Relaxed point defects in SiTeS (P21/c)

Each is one defect in a periodic cell, named by the atoms that it adds and removes. Nearby atoms may have rearranged, and its site needn't be the most stable one. Unless it was free, the lattice is the bulk crystal's, which may come from another functional.

In in place of one Si atom (InS16Si15Te16, charge -1), loosely relaxed in r2SCAN+rVV10:
48
Lattice="5.2319 -7.6883 5.7014 5.2319 7.6883 5.7014 -4.3938 0 12.5922" pbc="T T T"
In 0.735 1.033 0.879
Te 0.951 0.857 3.592
Te 3.198 4.601 5.546
Te 3.283 -3.031 5.589
S 3.901 0.93 5.674
S -0.864 -0.922 6.433
Si 5.9 0.967 6.443
Si -1.564 0.986 7.136
Si 3.467 4.778 8.026
Si 3.515 -2.927 8.106
Te 2.167 -0.894 8.709
S 5.471 4.752 8.812
S 2.85 -4.805 8.884
S 5.497 -2.939 8.911
Te 6.14 0.871 8.943
S 2.792 2.906 8.851
Te -1.332 0.895 9.642
Si 4.8 2.879 9.598
Si 4.834 -4.819 9.744
Si 2.375 -0.954 11.219
Si 2.424 6.731 11.223
S 8.924 0.786 11.306
Te 0.985 -2.94 11.841
Te 1.082 4.707 11.777
S 4.371 -0.932 12.011
S 1.717 0.948 11.965
Te 5.048 2.982 12.114
Te 4.918 -4.615 12.26
S -3.108 -1.174 12.471
Si 3.711 0.969 12.76
Si 1.231 4.788 14.302
Si 1.258 -2.863 14.353
Te 7.469 -0.825 14.408
Te -0.116 -0.876 15.023
S 3.276 -2.829 15.061
S 0.595 2.884 15.083
S 3.245 4.759 15.059
S 0.649 -4.743 15.17
Te 3.938 0.883 15.269
Si 2.659 -4.694 15.949
Si 2.58 2.9 15.884
Si 0.169 -0.973 17.531
S 6.937 0.926 17.67
S 2.172 -0.932 18.292
Te 2.937 -4.438 18.395
Te 2.805 3.001 18.4
Te 5.109 -0.926 20.674
Si 5.37 -1.016 23.208

In in place of one Si atom (InS16Si15Te16, charge +1), loosely relaxed in r2SCAN+rVV10:
48
Lattice="5.2319 -7.6883 5.7014 5.2319 7.6883 5.7014 -4.3938 0 12.5922" pbc="T T T"
Te 0.199 0.543 3.516
Si 4.501 -1.002 4.911
Te 3.167 4.638 5.477
Te 3.265 -3.096 5.571
S 3.77 0.875 5.652
Si 5.804 0.985 6.37
S -0.799 -0.965 6.653
Si -1.525 0.974 7.275
Si 3.805 4.718 7.861
Si 3.404 -2.917 8.075
Te 2.222 -0.811 8.72
S 5.775 4.629 8.657
S 2.92 3.059 8.839
S 5.397 -3.13 8.902
Te 6.114 0.784 8.862
S 2.542 -4.681 8.988
Si 4.944 2.859 9.588
Te -1.343 0.943 9.767
Si 4.479 -4.787 9.863
Si 2.438 -0.946 11.227
S 8.855 0.802 11.205
Si 2.552 6.709 11.354
Te 1.113 4.716 11.677
Te 1.018 -2.913 11.861
S 1.779 0.97 11.927
S 4.456 -0.898 11.978
Te 5.106 3.02 12.085
Te 4.98 -4.658 12.303
S -3.171 -1.154 12.515
Si 3.769 0.998 12.721
Si 1.269 4.795 14.248
Si 1.238 -2.815 14.366
Te 8.137 -0.602 14.442
Te -0.173 -0.842 15.01
S 0.629 2.868 14.952
S 3.263 4.764 15.034
S 3.251 -2.774 15.113
S 0.636 -4.704 15.186
Te 3.995 0.874 15.221
Si 2.599 2.875 15.806
Si 2.628 -4.631 15.988
S 7.04 0.931 17.66
S 2.114 -0.904 18.236
Te 2.748 2.994 18.314
Te 2.951 -4.354 18.468
In 1.515 -6.564 19.003
Te 5.125 -0.911 20.584
Si 5.352 -0.994 23.111

In in place of one Si atom (InS16Si15Te16, atomic moments summing to 0.6 μB), loosely relaxed in r2SCAN+rVV10:
48
Lattice="5.2319 -7.6883 5.7014 5.2319 7.6883 5.7014 -4.3938 0 12.5922" pbc="T T T"
Te 0.535 0.656 3.565
Si 4.502 -0.993 4.929
Te 3.188 4.603 5.509
Te 3.267 -3.078 5.599
S 3.799 0.895 5.667
Si 5.822 0.978 6.4
In 5.916 -6.599 6.512
S -0.82 -0.951 6.583
Si -1.545 0.978 7.223
Si 3.662 4.757 7.952
Si 3.459 -2.932 8.108
Te 2.21 -0.852 8.729
S 5.657 4.669 8.732
S 5.452 -3.061 8.919
Te 6.122 0.807 8.894
S 2.869 2.99 8.854
S 2.677 -4.741 8.967
Si 4.887 2.858 9.599
Te -1.363 0.929 9.719
Si 4.643 -4.826 9.823
Si 2.406 -0.959 11.237
S 8.872 0.785 11.254
Si 2.515 6.71 11.292
Te 1.102 4.708 11.715
Te 0.985 -2.93 11.853
S 1.75 0.955 11.948
S 4.412 -0.926 12.011
Te 5.095 2.99 12.106
Te 4.937 -4.628 12.311
S -3.141 -1.145 12.488
Si 3.742 0.979 12.743
Si 1.243 4.792 14.261
Si 1.22 -2.844 14.363
Te 7.838 -0.715 14.438
Te -0.179 -0.87 15.023
S 0.599 2.875 14.996
S 3.243 4.755 15.042
S 3.231 -2.8 15.1
S 0.616 -4.727 15.185
Te 3.955 0.875 15.247
Si 2.572 2.882 15.837
Si 2.614 -4.66 15.985
S 6.998 0.917 17.665
S 2.118 -0.912 18.251
Te 2.749 2.997 18.347
Te 2.915 -4.391 18.449
Te 5.107 -0.925 20.626
Si 5.356 -1.01 23.159
